Relaxed point defects in Ge4SiSe6 (Cc)

Each is one defect in a periodic cell, named by the atoms that it adds and removes. Nearby atoms may have rearranged, and its site needn't be the most stable one. Unless it was free, the lattice is the bulk crystal's, which may come from another functional.

Bi in place of one Se atom (BiGe24Se35Si6, atomic moments summing to 0.7 μB), relaxed in r2SCAN+rVV10:
66
Lattice="7.4447 0 -10.7967 8.1086 10.3491 -0.0477 8.1086 -10.3491 -0.0477" pbc="T T T"
Se 17.153 -5.243 -10.778
Se 8.951 -1.579 -10.765
Se 17.141 1.651 -10.751
Se 12.219 -3.35 -10.658
Se 20.567 0.157 -10.511
Se 12.393 3.586 -10.508
Se 12.378 -6.658 -10.384
Se 20.519 -3.194 -10.45
Se 12.429 0.202 -10.406
Si 11.084 -1.573 -9.892
Si 19.255 1.858 -9.87
Si 11.157 5.335 -9.833
Ge 19.419 -1.41 -8.904
Ge 11.314 1.986 -8.92
Ge 11.301 -4.855 -8.848
Se 16.323 4.813 -8.779
Se 16.058 -2.274 -8.656
Bi 8.162 1.769 -8.571
Ge 16.178 2.531 -7.817
Ge 16.043 -4.566 -7.693
Se 10.814 -1.498 -7.649
Ge 7.913 -0.948 -7.641
Se 18.923 2.031 -7.637
Se 10.919 5.487 -7.594
Ge 13.459 -7.697 -7.471
Ge 13.365 -0.786 -7.429
Ge 13.432 6.158 -7.386
Se 13.405 -5.138 -7.109
Se 13.194 1.827 -7.137
Se 13.257 8.778 -7.091
Se 16.21 -0.133 -5.419
Ge 11.735 -4.083 -5.303
Se 16.506 -3.698 -5.256
Se 8.247 -3.576 -5.258
Ge 11.716 2.949 -5.319
Se 16.436 3.219 -5.294
Ge 11.715 9.912 -5.292
Se 8.368 -0.284 -5.172
Se 8.329 3.304 -5.23
Se 12.992 -1.786 -5.056
Se 4.996 1.821 -4.99
Se 13.038 5.266 -4.992
Si 15.243 -1.93 -4.505
Si 15.27 5.007 -4.467
Si 7.216 1.549 -4.41
Ge 15.639 1.509 -3.512
Ge 7.526 -1.96 -3.412
Ge 7.585 4.981 -3.425
Se 12.645 1.996 -3.175
Se 4.492 -1.335 -3.088
Se 12.518 -4.817 -3.035
Ge 9.912 -6.012 -2.455
Ge 9.903 0.771 -2.378
Ge 9.832 7.744 -2.399
Se 15.34 -2.168 -2.27
Se 9.983 -8.638 -2.172
Se 7.214 -5.687 -2.19
Se 7.301 1.252 -2.178
Ge 12.61 4.336 -2.159
Ge 12.496 -2.443 -2.107
Ge 4.516 0.992 -2.098
Se 9.847 5.123 -2.023
Se 9.845 -1.809 -1.909
Ge 8.355 -9.674 -0.424
Ge 8.207 -3.065 -0.169
Ge 8.306 3.917 -0.238

Bi in place of one Se atom (BiGe24Se35Si6, charge +1), loosely relaxed in r2SCAN+rVV10:
66
Lattice="7.4447 0 -10.7967 8.1086 10.3491 -0.0477 8.1086 -10.3491 -0.0477" pbc="T T T"
Se 17.116 -5.228 -10.811
Se 17.249 1.675 -10.777
Se 12.242 -3.402 -10.597
Se 20.669 0.106 -10.477
Se 12.337 3.572 -10.492
Se 12.524 -6.708 -10.384
Se 20.515 -3.246 -10.401
Se 12.483 0.108 -10.32
Si 19.372 1.826 -9.895
Si 11.076 -1.647 -9.849
Si 11.088 5.328 -9.798
Ge 11.43 1.911 -8.985
Ge 11.3 -4.971 -8.862
Ge 19.365 -1.41 -8.918
Se 16.289 4.861 -8.859
Se 15.921 -2.271 -8.647
Bi 8.65 1.832 -8.637
Ge 16.175 2.634 -7.931
Ge 8.222 -0.891 -7.767
Ge 15.96 -4.561 -7.671
Se 19.003 2.046 -7.658
Se 10.679 -1.699 -7.637
Se 10.799 5.512 -7.57
Ge 13.437 -7.712 -7.325
Ge 13.735 -0.707 -7.262
Ge 13.301 6.259 -7.318
Se 13.047 1.926 -7.121
Se 13.313 -5.187 -7.022
Se 13.052 8.793 -6.993
Se 15.777 -0.127 -5.579
Se 16.27 3.223 -5.379
Se 8.188 -3.552 -5.332
Ge 11.623 3.078 -5.3
Ge 11.653 -4.232 -5.208
Se 16.438 -3.674 -5.249
Se 8.434 -0.251 -5.199
Se 8.271 3.322 -5.218
Ge 11.583 9.907 -5.202
Se 12.856 -1.926 -5.073
Se 4.971 1.777 -4.879
Se 12.956 5.368 -4.909
Si 15.08 -1.991 -4.482
Si 15.211 5.054 -4.523
Si 7.229 1.524 -4.393
Ge 7.517 -1.925 -3.484
Ge 15.411 1.621 -3.534
Ge 7.583 4.989 -3.393
Se 12.735 1.978 -3.293
Se 12.572 -4.898 -2.959
Se 4.463 -1.373 -3.037
Ge 9.985 -5.987 -2.488
Ge 9.846 7.789 -2.486
Ge 9.924 0.69 -2.388
Se 10.079 -8.594 -2.281
Se 15.323 -2.059 -2.26
Se 7.229 -5.722 -2.246
Se 7.358 1.177 -2.163
Ge 12.661 4.313 -2.133
Se 9.895 5.171 -2.085
Ge 12.502 -2.492 -2.049
Ge 4.52 0.959 -2.041
Se 9.822 -1.85 -1.911
Ge 8.592 -9.553 -0.454
Ge 8.395 3.917 -0.342
Ge 8.142 -3.059 -0.216
Se 1.566 -1.544 -0.064

P in place of one Se atom (Ge24PSe35Si6, charge -1), relaxed in r2SCAN+rVV10:
66
Lattice="7.4447 0 -10.7967 8.1086 10.3491 -0.0477 8.1086 -10.3491 -0.0477" pbc="T T T"
Ge 15.382 -2.988 -10.758
Ge 15.457 -9.899 -10.74
Se 20.186 0.176 -10.737
Ge 15.457 3.873 -10.724
Se 20.201 -3.123 -10.638
Se 20.208 3.722 -10.638
Se 16.788 -5.204 -10.461
P 12.066 0.241 -10.505
Se 8.586 -1.825 -10.37
Se 16.844 1.615 -10.438
Si 19.007 -4.918 -9.894
Si 10.852 -1.473 -9.905
Si 19.067 1.909 -9.878
Ge 11.205 1.978 -9.034
Ge 11.213 -4.856 -8.932
Ge 19.37 -1.383 -8.91
Se 16.477 4.811 -8.627
Se 16.17 -2.16 -8.537
Se 8.23 1.291 -8.474
Ge 13.476 -0.677 -7.921
Ge 13.631 -7.736 -7.676
Ge 13.603 6.21 -7.691
Se 10.948 -1.441 -7.638
Se 19.115 2.093 -7.635
Ge 16.326 2.493 -7.566
Se 11.07 5.595 -7.616
Ge 16.199 -4.494 -7.541
Ge 8.138 -1.026 -7.497
Se 13.546 1.963 -7.538
Se 13.627 -5.136 -7.319
Se 13.454 8.782 -7.269
Ge 12.015 3.019 -5.671
Ge 11.96 -3.915 -5.597
Se 13.327 -1.699 -5.387
Ge 11.909 9.965 -5.401
Se 16.604 -0.118 -5.287
Se 13.39 5.276 -5.288
Se 5.285 1.834 -5.175
Se 8.668 3.292 -5.163
Se 16.756 -3.688 -5.086
Se 8.633 -3.583 -5.145
Se 16.791 3.212 -5.067
Se 8.69 -0.252 -5.03
Si 15.45 -1.89 -4.526
Si 7.431 -5.325 -4.409
Si 7.442 1.569 -4.423
Ge 7.604 -1.991 -3.456
Ge 15.716 1.456 -3.493
Ge 7.562 4.872 -3.51
Se 12.621 2.092 -3.424
Se 12.373 -4.641 -3.239
Se 4.324 -1.323 -3.145
Ge 12.364 -2.353 -2.356
Ge 12.584 4.361 -2.433
Se 15.26 -2.046 -2.285
Se 7.161 -5.583 -2.196
Se 7.252 1.332 -2.182
Ge 9.77 0.717 -2.037
Ge 4.288 0.913 -2.033
Ge 9.724 7.544 -1.974
Ge 10.105 -6.355 -1.878
Se 9.683 -8.909 -1.69
Se 9.579 -1.862 -1.695
Se 9.488 4.956 -1.749
Se 4.314 -3.316 -0.068
Se 4.366 3.667 -0.144

P in place of one Se atom (Ge24PSe35Si6, charge +1), loosely relaxed in r2SCAN+rVV10:
66
Lattice="7.4447 0 -10.7967 8.1086 10.3491 -0.0477 8.1086 -10.3491 -0.0477" pbc="T T T"
Se 9.016 -1.595 -10.788
Se 17.222 1.683 -10.773
Se 16.989 -5.236 -10.714
Se 12.246 -3.434 -10.595
Se 20.603 0.076 -10.504
Se 12.241 3.603 -10.549
Se 12.504 -6.724 -10.423
Se 20.406 -3.26 -10.391
P 12.566 0.008 -10.361
Si 11.148 -1.607 -9.879
Si 19.348 1.818 -9.91
Si 10.983 5.32 -9.748
Ge 11.618 1.749 -9.167
Ge 11.301 -5.002 -8.878
Ge 19.338 -1.402 -8.885
Se 16.284 4.842 -8.862
Se 9.229 1.705 -8.766
Se 15.877 -2.243 -8.617
Ge 16.216 2.617 -7.927
Ge 8.418 -0.654 -7.826
Se 18.995 2.038 -7.668
Ge 15.902 -4.529 -7.628
Se 10.684 -1.736 -7.647
Se 10.766 5.531 -7.522
Ge 13.271 6.259 -7.36
Ge 13.428 -7.727 -7.328
Ge 13.714 -0.715 -7.304
Se 12.98 1.929 -7.164
Se 13.278 -5.185 -7.001
Se 13.087 8.787 -7.001
Se 15.712 -0.088 -5.577
Se 8.205 -3.528 -5.408
Ge 11.592 3.144 -5.354
Se 16.31 3.242 -5.359
Ge 11.622 -4.219 -5.177
Se 16.391 -3.616 -5.217
Se 8.55 -0.153 -5.227
Se 8.272 3.375 -5.216
Ge 11.641 9.869 -5.156
Se 12.806 -1.907 -5.072
Se 12.981 5.39 -4.95
Se 4.987 1.761 -4.889
Si 15.237 5.088 -4.554
Si 15.02 -1.941 -4.458
Si 7.242 1.56 -4.414
Ge 7.546 -1.881 -3.565
Ge 15.337 1.639 -3.572
Ge 7.569 5.007 -3.386
Se 12.72 2.047 -3.345
Se 4.497 -1.466 -3.006
Se 12.564 -4.861 -2.944
Ge 9.843 7.867 -2.463
Ge 9.948 -6.078 -2.354
Ge 9.929 0.664 -2.371
Se 7.251 -5.624 -2.264
Se 15.285 -1.959 -2.237
Se 7.378 1.173 -2.192
Ge 12.655 4.385 -2.153
Se 10.1 -8.689 -2.089
Ge 12.469 -2.465 -2.051
Se 9.893 5.238 -2.077
Se 9.771 -1.878 -1.934
Ge 4.6 0.811 -1.86
Ge 8.389 3.934 -0.355
Ge 8.692 -9.506 -0.208
Ge 8.051 -3.026 -0.195

P in place of one Se atom (Ge24PSe35Si6, atomic moments summing to 0.6 μB), loosely relaxed in r2SCAN+rVV10:
66
Lattice="7.4447 0 -10.7967 8.1086 10.3491 -0.0477 8.1086 -10.3491 -0.0477" pbc="T T T"
Se 17.164 1.725 -10.691
Se 16.788 -4.968 -10.625
Se 12.33 -3.407 -10.596
Se 8.995 -1.92 -10.638
Se 20.545 0.104 -10.56
Se 12.532 -6.728 -10.469
Se 20.326 -3.226 -10.403
P 12.458 0.078 -10.407
Si 11.168 -1.609 -9.869
Si 19.326 1.862 -9.906
Si 18.917 -4.91 -9.793
Ge 11.364 1.782 -9.141
Ge 11.368 -4.999 -8.917
Ge 19.32 -1.343 -8.889
Se 8.79 1.466 -8.917
Se 16.235 4.887 -8.755
Se 15.832 -2.129 -8.479
Ge 8.332 -0.832 -7.824
Ge 16.128 2.641 -7.773
Se 19.107 2.074 -7.662
Ge 15.859 -4.5 -7.582
Se 10.78 -1.591 -7.622
Se 13.424 2.207 -7.468
Se 10.81 5.482 -7.512
Ge 13.31 6.241 -7.461
Ge 13.516 -7.784 -7.401
Ge 13.793 -0.586 -7.309
Se 13.1 8.8 -7.068
Se 13.317 -5.194 -7.022
Ge 11.908 2.997 -5.564
Se 15.827 -0.09 -5.477
Se 8.2 -3.467 -5.387
Ge 11.563 -4.109 -5.296
Se 16.502 3.282 -5.257
Se 16.448 -3.631 -5.188
Se 8.515 -0.173 -5.248
Se 8.433 3.344 -5.245
Ge 11.711 9.871 -5.191
Se 12.879 -1.889 -5.077
Se 13.076 5.294 -5.07
Se 5.047 1.815 -4.935
Si 7.213 -5.25 -4.488
Si 15.081 -1.96 -4.423
Si 7.291 1.591 -4.449
Ge 7.529 -1.823 -3.509
Ge 15.513 1.621 -3.516
Se 12.931 1.963 -3.45
Ge 7.545 4.916 -3.46
Se 4.661 -1.549 -3.161
Se 12.285 -4.724 -2.953
Ge 9.952 0.846 -2.318
Ge 12.792 4.299 -2.257
Ge 9.772 7.697 -2.349
Se 7.235 -5.495 -2.241
Se 15.315 -2.094 -2.2
Se 7.397 1.226 -2.219
Se 10.123 -9.21 -2.14
Ge 12.347 -2.329 -2.028
Ge 10.323 -6.332 -1.921
Ge 4.563 0.699 -1.927
Se 9.661 5.13 -1.939
Se 9.834 -1.672 -1.797
Ge 8.559 -9.942 -0.338
Ge 8.189 3.913 -0.175
Ge 7.975 -2.731 -0.104
Se 4.264 3.629 -0.052

Rh in place of one Si atom (Ge24RhSe36Si5, charge -1), loosely relaxed in r2SCAN+rVV10:
66
Lattice="7.4447 0 -10.7967 8.1086 10.3491 -0.0477 8.1086 -10.3491 -0.0477" pbc="T T T"
Se 16.428 -4.298 -10.757
Se 12.443 -3.175 -10.657
Ge 15.751 -1.768 -10.716
Ge 15.155 3.795 -10.688
Se 20.19 -3.222 -10.596
Ge 7.307 0.039 -10.477
Se 16.813 1.779 -10.505
Se 20.194 3.841 -10.444
Se 20.2 0.268 -10.253
Se 8.902 -2.152 -10.221
Si 18.572 -4.744 -10.068
Si 11.119 -1.503 -9.945
Si 19.011 2.062 -9.62
Ge 10.927 1.882 -9.018
Ge 11.315 -4.599 -8.82
Ge 19.531 -1.565 -8.652
Se 8.355 1.333 -8.578
Se 16.969 -1.354 -8.517
Se 15.956 4.701 -8.491
Se 14.357 8.707 -8.008
Ge 16.316 -3.853 -7.889
Ge 13.928 -0.88 -7.845
Se 10.515 5.467 -7.784
Se 11.345 -1.107 -7.72
Se 13.755 1.582 -7.73
Ge 13.471 -7.336 -7.6
Ge 16.102 2.266 -7.527
Ge 8.586 -0.882 -7.352
Se 19.043 2.508 -7.411
Ge 14.058 6.135 -7.327
Se 13.258 -4.86 -7.112
Ge 4.72 -0.296 -6.504
Se 7.626 -3.849 -5.406
Ge 11.727 -3.526 -5.416
Se 13.51 -1.559 -5.255
Se 5.97 1.811 -5.328
Se 9.617 3.103 -5.327
Se 12.825 4.41 -5.232
Ge 11.92 2.023 -5.12
Se 16.969 -0.415 -4.964
Se 16.515 3.024 -4.973
Se 8.507 6.337 -5.037
Se 8.674 -0.403 -4.881
Si 14.942 4.614 -4.452
Si 15.58 -2.101 -4.389
Se 4.685 -1.545 -4.356
Rh 8.086 1.752 -3.837
Ge 15.474 1.109 -3.607
Ge 8.293 4.213 -3.544
Ge 7.097 -1.791 -3.412
Ge 4.457 0.869 -3.374
Se 12.173 -4.433 -3.182
Se 12.106 1.863 -2.544
Se 6.768 -5.7 -2.165
Ge 12.463 -2.197 -2.174
Se 6.661 0.665 -2.183
Ge 9.778 1.188 -2.19
Ge 12.258 4.436 -2.167
Se 15.399 -2.236 -2.132
Ge 9.529 -6.489 -1.967
Ge 9.759 7.567 -1.95
Se 9.962 -1.253 -1.77
Se 9.074 -8.945 -1.701
Se 9.475 5.009 -1.462
Se 4.106 0.424 -0.178
Se 3.507 3.632 -0.232

Rh in place of one Si atom (Ge24RhSe36Si5, charge +1), loosely relaxed in r2SCAN+rVV10:
66
Lattice="7.4447 0 -10.7967 8.1086 10.3491 -0.0477 8.1086 -10.3491 -0.0477" pbc="T T T"
Se 17.031 -5.102 -10.775
Se 12.227 -3.312 -10.668
Se 17.057 1.6 -10.701
Se 12.182 3.643 -10.684
Se 20.561 0.211 -10.629
Se 16.864 8.397 -10.618
Se 20.424 -3.102 -10.532
Se 11.962 0.276 -10.469
Se 20.326 3.771 -10.535
Si 10.927 -1.658 -9.885
Si 19.258 1.878 -9.888
Si 11.078 5.427 -9.894
Ge 19.478 -1.306 -8.899
Ge 11.293 -4.83 -8.819
Ge 11.246 2.184 -8.828
Se 16.127 -2.251 -8.67
Se 8.251 1.322 -8.708
Se 16.069 4.597 -8.591
Ge 16.05 -4.57 -7.727
Ge 13.452 -0.82 -7.688
Se 10.88 -1.543 -7.644
Se 19.112 1.986 -7.636
Ge 16.035 2.301 -7.647
Se 10.946 5.501 -7.642
Ge 8.147 -0.911 -7.547
Ge 13.475 6.155 -7.414
Ge 13.564 -7.735 -7.331
Se 13.35 1.729 -7.21
Se 13.342 -5.079 -7.126
Se 13.338 8.811 -7.117
Ge 11.793 -3.828 -5.365
Se 16.697 -0.23 -5.418
Ge 11.507 2.928 -5.437
Se 16.61 -3.786 -5.31
Se 8.341 -3.599 -5.299
Ge 3.881 -0.254 -5.296
Se 9.018 -0.093 -5.29
Se 8.649 3.135 -5.259
Se 16.56 3.213 -5.274
Se 13.258 -1.607 -5.23
Se 13.091 5.211 -5.061
Se 5.456 1.7 -4.887
Si 15.452 -1.937 -4.633
Si 15.315 5.013 -4.468
Rh 7.75 1.398 -3.753
Ge 7.788 -1.575 -3.703
Ge 15.84 1.351 -3.685
Ge 7.614 4.696 -3.654
Se 12.458 -4.612 -3.109
Se 4.462 -1.332 -3.089
Se 11.909 1.959 -3.056
Se 15.405 -2.096 -2.381
Ge 9.713 0.991 -2.352
Ge 9.813 -6.103 -2.34
Ge 9.793 7.645 -2.259
Se 7.236 -5.741 -2.207
Ge 12.554 -2.3 -2.215
Ge 4.338 0.872 -2.151
Ge 12.134 4.41 -2.147
Se 9.855 -8.846 -1.954
Se 9.865 -1.508 -2.014
Se 9.595 5.019 -1.839
Se 6.674 1.523 -1.698
Ge 8.188 -2.875 -0.208
Ge 8.277 -9.933 -0.127
Ge 8.037 3.783 -0.065

Rh in place of one Si atom (Ge24RhSe36Si5, charge -3), relaxed in r2SCAN+rVV10:
66
Lattice="7.4447 0 -10.7967 8.1086 10.3491 -0.0477 8.1086 -10.3491 -0.0477" pbc="T T T"
Se 16.56 -4.445 -10.759
Se 20.363 -3.339 -10.619
Ge 15.803 -1.953 -10.607
Se 19.919 3.784 -10.607
Ge 7.317 0.098 -10.465
Se 8.852 -2.157 -10.255
Se 16.737 1.648 -10.339
Ge 14.993 3.682 -10.296
Se 20.233 0.273 -10.187
Si 18.715 -4.861 -10.075
Si 11.105 -1.584 -10.061
Si 18.964 2.032 -9.57
Ge 11.092 1.866 -9.15
Ge 11.241 -4.659 -8.975
Ge 19.702 -1.628 -8.628
Se 8.508 1.3 -8.6
Se 17.035 -1.492 -8.427
Se 16.049 4.656 -8.251
Ge 14.048 -0.991 -7.992
Ge 13.453 -7.256 -7.903
Se 14.377 8.71 -7.851
Se 11.424 -1.302 -7.824
Se 10.697 5.369 -7.791
Ge 16.5 -3.948 -7.65
Se 13.842 1.452 -7.711
Ge 8.759 -0.97 -7.426
Se 19.108 2.521 -7.363
Se 13.317 -4.82 -7.33
Ge 16.168 2.193 -7.334
Ge 14.076 6.125 -7.184
Ge 4.745 -0.186 -6.395
Se 6.193 1.859 -5.596
Ge 11.947 -3.609 -5.461
Se 13.684 -1.59 -5.416
Se 12.964 3.967 -5.351
Ge 11.313 1.364 -5.192
Se 7.341 -3.715 -5.128
Se 8.817 6.545 -5.067
Se 9.235 -0.474 -4.953
Se 17.059 -0.157 -5.002
Se 9.646 3.197 -4.994
Se 16.6 3.163 -4.855
Si 15.799 -1.963 -4.556
Si 14.886 4.621 -4.329
Se 4.801 -0.913 -4.019
Rh 8.102 1.47 -3.716
Ge 4.429 1.62 -3.691
Ge 15.522 1.214 -3.551
Ge 7.304 4.05 -3.354
Se 12.554 -4.652 -3.305
Ge 11.36 4.094 -3.321
Ge 7.318 -0.844 -3.178
Se 11.937 1.618 -2.66
Se 15.456 -2.044 -2.285
Ge 12.706 -2.417 -2.241
Ge 9.226 -6.337 -2.053
Se 6.696 -5.8 -2.063
Se 6.372 2.095 -2.084
Ge 9.689 0.964 -2.004
Ge 9.649 7.219 -1.898
Se 9.086 -8.867 -1.62
Se 10.082 -1.383 -1.539
Se 8.858 4.819 -1.398
Se 4.204 0.324 -0.275
Se 3.645 3.561 -0.277
Se 4.835 -3.299 -0.087

Rh in place of one Si atom (Ge24RhSe36Si5, charge -2, atomic moments summing to 0.7 μB), relaxed in r2SCAN+rVV10:
66
Lattice="7.4447 0 -10.7967 8.1086 10.3491 -0.0477 8.1086 -10.3491 -0.0477" pbc="T T T"
Se 17.076 1.564 -10.808
Se 12.1 3.585 -10.71
Se 16.942 8.344 -10.656
Se 12.317 -3.277 -10.628
Se 20.447 0.19 -10.623
Se 20.645 -3.182 -10.527
Se 20.374 3.728 -10.542
Se 11.934 0.299 -10.28
Si 19.2 -4.896 -10.046
Si 19.186 1.891 -9.876
Si 10.947 -1.684 -9.815
Se 16.15 -1.774 -8.852
Ge 19.496 -1.413 -8.938
Ge 11.388 -4.828 -8.811
Ge 11.071 2.24 -8.787
Se 16.205 4.574 -8.727
Se 8.14 1.186 -8.598
Ge 16.11 -4.111 -7.87
Se 18.902 1.961 -7.666
Ge 16.241 2.28 -7.712
Se 10.917 5.598 -7.74
Se 10.835 -1.662 -7.563
Ge 13.301 -0.743 -7.607
Ge 7.98 -1.08 -7.495
Ge 13.465 6.169 -7.514
Se 13.47 -4.868 -7.196
Se 13.096 1.815 -7.064
Se 13.34 8.771 -7.081
Ge 14.234 -7.576 -6.972
Se 8.261 3.249 -5.536
Se 8.434 -3.686 -5.443
Se 16.558 -3.66 -5.417
Ge 11.544 3.025 -5.447
Ge 11.995 -3.846 -5.349
Se 8.732 -0.193 -5.26
Se 16.659 -0.049 -5.307
Se 16.527 3.181 -5.252
Ge 11.876 10.096 -5.298
Se 13.252 -1.524 -5.128
Se 13.103 5.216 -5.131
Si 15.498 -1.856 -4.688
Se 5.336 1.737 -4.73
Si 15.335 5.019 -4.574
Ge 7.805 -1.884 -3.714
Rh 7.7 1.546 -3.699
Ge 15.575 1.453 -3.603
Ge 7.449 3.966 -3.274
Se 12.892 -4.8 -3.213
Se 4.188 -1.401 -3.063
Se 12.037 1.998 -3.079
Ge 9.743 1.088 -2.511
Se 15.477 -2.005 -2.409
Ge 9.719 -6.126 -2.29
Se 7.22 -5.522 -2.29
Ge 12.857 -2.511 -2.262
Ge 9.891 7.571 -2.3
Se 9.965 -1.402 -2.143
Ge 4.483 0.91 -2.069
Ge 12.172 4.437 -2.12
Se 9.622 4.86 -1.89
Se 9.405 -8.68 -1.823
Se 6.907 0.564 -1.624
Ge 8.149 -2.33 -0.417
Ge 8.05 -10.04 -0.057
Se 9.633 -4.776 -0.112
Ge 8.074 3.648 -0.11

Rh in place of one Si atom (Ge24RhSe36Si5, atomic moments summing to 0.7 μB), loosely relaxed in r2SCAN+rVV10:
66
Lattice="7.4447 0 -10.7967 8.1086 10.3491 -0.0477 8.1086 -10.3491 -0.0477" pbc="T T T"
Se 16.899 -5.059 -10.761
Se 11.997 3.59 -10.792
Ge 15.425 3.806 -10.837
Se 17.027 1.644 -10.663
Se 12.304 -3.347 -10.645
Se 20.458 0.196 -10.6
Se 16.931 8.386 -10.633
Se 20.347 -3.15 -10.506
Se 12.042 0.243 -10.532
Se 20.344 3.736 -10.512
Si 19.075 -4.967 -9.975
Si 10.991 -1.668 -9.936
Si 19.219 1.884 -9.823
Ge 19.413 -1.337 -8.864
Ge 11.247 2.09 -8.873
Ge 11.314 -4.84 -8.815
Se 8.422 1.425 -8.79
Se 16.165 -2.199 -8.656
Se 15.946 4.598 -8.543
Ge 16.066 -4.535 -7.733
Se 10.895 -1.553 -7.689
Ge 13.529 -0.884 -7.722
Se 10.854 5.382 -7.678
Ge 8.317 -0.773 -7.563
Se 19.138 2.019 -7.568
Ge 16.022 2.282 -7.594
Ge 13.587 -7.734 -7.407
Ge 13.399 6.093 -7.413
Se 13.496 1.635 -7.281
Se 13.321 8.745 -7.216
Se 13.32 -5.064 -7.098
Ge 11.497 2.761 -5.399
Ge 11.772 -3.811 -5.343
Se 16.644 -3.745 -5.306
Se 8.093 -3.526 -5.335
Ge 4.044 -0.312 -5.307
Se 16.712 -0.179 -5.303
Se 9.281 -0.041 -5.333
Se 13.275 -1.611 -5.225
Se 8.768 3.184 -5.18
Se 16.463 3.257 -5.21
Se 12.924 5.125 -5.064
Se 5.627 1.671 -4.995
Si 15.469 -1.909 -4.596
Si 15.163 5.05 -4.482
Rh 7.897 1.34 -3.784
Ge 7.83 -1.355 -3.731
Ge 15.616 1.395 -3.656
Ge 7.675 4.76 -3.625
Se 4.741 -1.397 -3.173
Se 12.428 -4.632 -3.114
Se 11.987 1.941 -2.983
Ge 9.627 -6.143 -2.307
Se 15.428 -2.169 -2.348
Ge 4.444 0.899 -2.265
Ge 9.785 0.993 -2.304
Ge 9.837 7.635 -2.254
Se 7.089 -5.623 -2.206
Ge 12.57 -2.338 -2.202
Ge 12.179 4.417 -2.117
Se 9.902 -1.502 -1.986
Se 9.502 -8.767 -1.946
Se 9.614 5.041 -1.794
Se 6.812 1.514 -1.714
Ge 8.158 -2.789 -0.196
Ge 8.173 -9.965 -0.102

Co in place of one Si atom (CoGe24Se36Si5, charge -1, atomic moments summing to 3.4 μB), loosely relaxed in r2SCAN+rVV10:
66
Lattice="7.4447 0 -10.7967 8.1086 10.3491 -0.0477 8.1086 -10.3491 -0.0477" pbc="T T T"
Se 17.033 -5.333 -10.702
Se 20.427 0.265 -10.656
Se 12.366 -3.246 -10.638
Se 8.919 -1.88 -10.603
Se 12.218 0.287 -10.58
Se 12.246 3.63 -10.63
Se 20.245 3.831 -10.567
Se 20.436 -3.161 -10.479
Se 17.006 1.533 -10.511
Si 11.084 -1.562 -9.905
Si 19.179 1.944 -9.854
Si 11.061 5.367 -9.832
Ge 11.229 -4.712 -8.879
Ge 19.506 -1.319 -8.896
Ge 11.382 2.016 -8.861
Se 16.345 -2.244 -8.689
Se 8.295 1.322 -8.683
Se 15.909 4.58 -8.602
Ge 16.301 -4.597 -7.71
Se 10.945 -1.377 -7.666
Ge 13.548 -0.985 -7.624
Ge 8.074 -0.946 -7.624
Ge 16.057 2.243 -7.645
Se 19.084 2.238 -7.631
Se 10.799 5.501 -7.628
Ge 13.447 -7.442 -7.426
Se 13.557 1.576 -7.311
Ge 14.003 6.289 -7.252
Se 13.438 9.093 -7.251
Se 13.143 -4.864 -7.12
Se 7.761 -3.663 -5.451
Ge 3.838 0.011 -5.52
Se 16.634 -0.228 -5.354
Ge 11.583 2.607 -5.353
Ge 11.661 -3.747 -5.276
Se 8.964 3.375 -5.302
Se 12.959 4.873 -5.251
Se 16.52 -3.749 -5.224
Se 8.517 -0.285 -5.232
Se 16.539 3.148 -5.201
Se 13.173 -1.538 -5.112
Se 5.159 2.184 -4.986
Si 15.372 -1.901 -4.543
Co 7.464 1.711 -4.535
Si 15.127 4.814 -4.488
Ge 15.768 1.334 -3.572
Ge 7.719 4.673 -3.617
Ge 7.242 -1.454 -3.368
Se 4.553 -1.141 -3.354
Se 12.491 -4.661 -3.115
Se 12.207 2.191 -2.974
Ge 9.759 -6.164 -2.36
Se 15.416 -2.122 -2.297
Ge 4.483 1.108 -2.255
Ge 9.792 7.64 -2.265
Se 7.19 -5.677 -2.206
Se 7.367 1.022 -2.227
Ge 12.189 4.557 -2.181
Ge 12.434 -2.396 -2.096
Ge 9.872 0.573 -2.067
Se 9.798 -8.809 -1.953
Se 9.851 -1.991 -1.777
Se 9.571 5.067 -1.736
Ge 8.262 -9.933 -0.108
Ge 8.28 -3.096 -0.098
Ge 7.951 3.648 -0.079

Co in place of one Si atom (CoGe24Se36Si5, charge +1, atomic moments summing to 1.9 μB), relaxed in r2SCAN+rVV10:
66
Lattice="7.4447 0 -10.7967 8.1086 10.3491 -0.0477 8.1086 -10.3491 -0.0477" pbc="T T T"
Se 17.158 -5.187 -10.784
Se 12.319 3.613 -10.783
Se 12.349 -3.324 -10.668
Se 8.973 -1.906 -10.612
Se 20.566 -3.118 -10.468
Se 12.298 0.269 -10.529
Se 20.568 0.257 -10.493
Se 20.213 3.771 -10.499
Se 17.032 1.445 -10.407
Si 11.139 -1.595 -9.909
Si 11.209 5.383 -9.931
Si 19.212 1.871 -9.75
Ge 11.327 2.112 -8.978
Ge 19.481 -1.364 -8.878
Ge 11.252 -4.736 -8.849
Se 16.107 -2.263 -8.745
Se 8.262 1.263 -8.663
Se 15.86 4.63 -8.616
Ge 15.972 -4.569 -7.793
Se 10.982 -1.441 -7.659
Se 11.015 5.43 -7.686
Ge 8.159 -0.985 -7.608
Ge 13.503 -0.752 -7.553
Ge 15.912 2.373 -7.605
Se 18.993 2.169 -7.541
Ge 13.414 -7.563 -7.384
Ge 13.504 6.209 -7.271
Se 13.254 -4.941 -7.116
Se 13.283 1.816 -7.104
Se 13.299 8.899 -7.092
Se 8.572 3.298 -5.602
Se 16.693 -0.195 -5.46
Ge 11.404 2.934 -5.483
Se 16.592 -3.746 -5.387
Ge 11.759 -3.726 -5.264
Ge 3.813 -0.13 -5.324
Se 8.052 -3.631 -5.228
Se 8.685 -0.259 -5.202
Se 16.486 3.204 -5.238
Se 13.264 -1.542 -5.114
Se 12.952 5.121 -4.97
Se 5.11 2.113 -4.938
Si 15.492 -1.899 -4.618
Co 7.376 1.576 -4.611
Si 15.183 4.908 -4.369
Ge 7.599 4.747 -3.807
Ge 15.854 1.317 -3.62
Ge 7.552 -1.777 -3.533
Se 4.622 -1.224 -3.233
Se 12.541 -4.54 -3.074
Se 11.654 1.899 -2.982
Ge 9.808 -6.17 -2.368
Se 15.569 -2.112 -2.372
Se 7.455 1.322 -2.285
Ge 9.941 7.61 -2.268
Ge 4.494 1.03 -2.2
Se 7.218 -5.863 -2.124
Ge 12.69 -2.247 -2.115
Ge 11.99 4.327 -2.094
Se 10.016 -1.685 -1.956
Se 9.876 -8.817 -1.944
Ge 9.751 0.723 -1.938
Se 9.52 5.022 -1.846
Ge 8.251 -2.998 -0.251
Ge 8.301 -9.973 -0.129
Ge 7.998 3.645 -0.068
